Relaxed surfaces of GeCaTe2Mg2Li2 (R-3m)

Miller indices refer to the conventional cell with roughly a = 4.5 Å, c = 33.3 Å. A slab's termination, or an adsorbate's site, needn't be the most stable one. Unless it was free, the lattice is the bulk crystal's, which may come from another functional.

A (0001) slab (1 Ca, 1 Ge, 2 Li, 2 Mg and 2 Te atoms), relaxed in r2SCAN+rVV10 with the first 3 atoms held:
8
Lattice="4.495 0 0 -2.2475 3.8928 0 0 0 24.3553" pbc="T T F"
Li 0 2.595 11.05
Te 2.248 1.298 12.126
Ca 0 0 13.948
Mg 0 0 7.596
Ge 0 2.595 8.321
Mg 2.248 1.298 9.207
Te 0 2.595 15.829
Li 2.248 1.298 16.578

A (10-14) slab (3 Ca, 3 Ge, 6 Li, 6 Mg and 6 Te atoms), relaxed in r2SCAN+rVV10:
24
Lattice="4.495 0 0 0 12.3289 0 0 0 24.3502" pbc="T T F"
Li 0 2.415 7.558
Te 2.248 3.987 8.122
Mg 2.248 11.088 8.131
Ge 0 0.013 8.639
Ca 0 6.106 8.729
Te 2.248 8.332 8.938
Mg 2.248 1.395 9.48
Li 0 9.843 9.772
Li 2.248 4.074 10.998
Mg 0 0.324 11.334
Te 0 5.616 11.771
Ge 2.248 1.639 12.175
Ca 2.248 7.803 12.175
Te 0 9.991 12.58
Mg 0 2.954 13.016
Li 2.248 11.533 13.352
Li 0 5.763 14.578
Mg 2.248 1.883 14.87
Te 2.248 7.274 15.412
Ca 0 9.5 15.621
Ge 0 3.264 15.711
Mg 2.248 4.518 16.219
Te 2.248 11.619 16.228
Li 0 0.862 16.792

A (10-17) slab (4 Ca, 4 Ge, 8 Li, 8 Mg and 8 Te atoms), relaxed in r2SCAN+rVV10 with the first 12 atoms held:
32
Lattice="4.495 0 0 -2.2475 14.4071 0 0 0 26.2571" pbc="T T F"
Ge 0 11.953 11.005
Mg 2.248 13.428 11.479
Li 0 2.091 12.329
Te 2.248 8.208 12.375
Ca 0 5.976 12.516
Te 2.248 3.744 12.658
Li 0 9.862 12.704
Mg 0 12.932 13.553
Ge 0 0 14.027
Mg 2.248 1.475 14.501
Li 2.248 4.545 15.35
Te 0 10.663 15.397
Mg 0 8.114 7.758
Ge 2.248 9.489 7.997
Mg 0 10.886 8.505
Te 0 5.675 9.267
Li 0 14.152 9.497
Te 0 1.292 9.576
Ca 2.248 3.491 9.588
Li 2.248 7.36 9.715
Mg 2.248 10.441 10.523
Ca 2.248 8.456 15.606
Te 0 6.181 15.783
Li 2.248 12.319 15.786
Mg 0 0.839 16.587
Ge 2.248 2.402 17.047
Mg 0 3.7 17.241
Li 0 7.383 18.328
Ca 0 10.937 18.484
Te 2.248 13.15 18.554
Li 2.248 0.378 18.723
Te 2.248 8.77 18.773

A (1 0 -1 10) slab (5 Ca, 5 Ge, 10 Li, 10 Mg and 10 Te atoms), relaxed in r2SCAN+rVV10:
40
Lattice="4.495 0 0 0 17.13 0 0 0 26.2509" pbc="T T F"
Te 0 4.711 7.461
Li 2.248 6.166 7.646
Mg 2.248 9.934 8.048
Ge 0 11.296 8.057
Ca 2.248 2.653 8.167
Mg 2.248 12.773 8.305
Te 0 0.466 8.502
Li 2.248 16.099 8.695
Te 2.248 7.782 9.951
Li 0 9.503 10.129
Mg 0 12.635 10.404
Ca 0 5.565 10.504
Ge 2.248 14.215 10.564
Mg 0 15.749 10.775
Li 0 1.725 11.054
Te 2.248 3.43 11.175
Li 2.248 12.416 12.611
Te 0 10.732 12.664
Mg 2.248 15.615 12.905
Ge 0 0 13.125
Ca 2.248 8.565 13.125
Mg 2.248 1.515 13.346
Li 2.248 4.714 13.64
Te 0 6.398 13.587
Te 2.248 13.7 15.076
Li 0 15.405 15.197
Mg 0 1.381 15.476
Ge 2.248 2.915 15.687
Ca 0 11.565 15.747
Mg 0 4.495 15.847
Li 0 7.627 16.122
Te 2.248 9.348 16.3
Li 2.248 1.031 17.555
Te 0 16.664 17.749
Mg 2.248 4.357 17.946
Ca 2.248 14.477 18.084
Ge 0 5.834 18.194
Mg 2.248 7.196 18.203
Li 2.248 10.964 18.604
Te 0 12.419 18.79
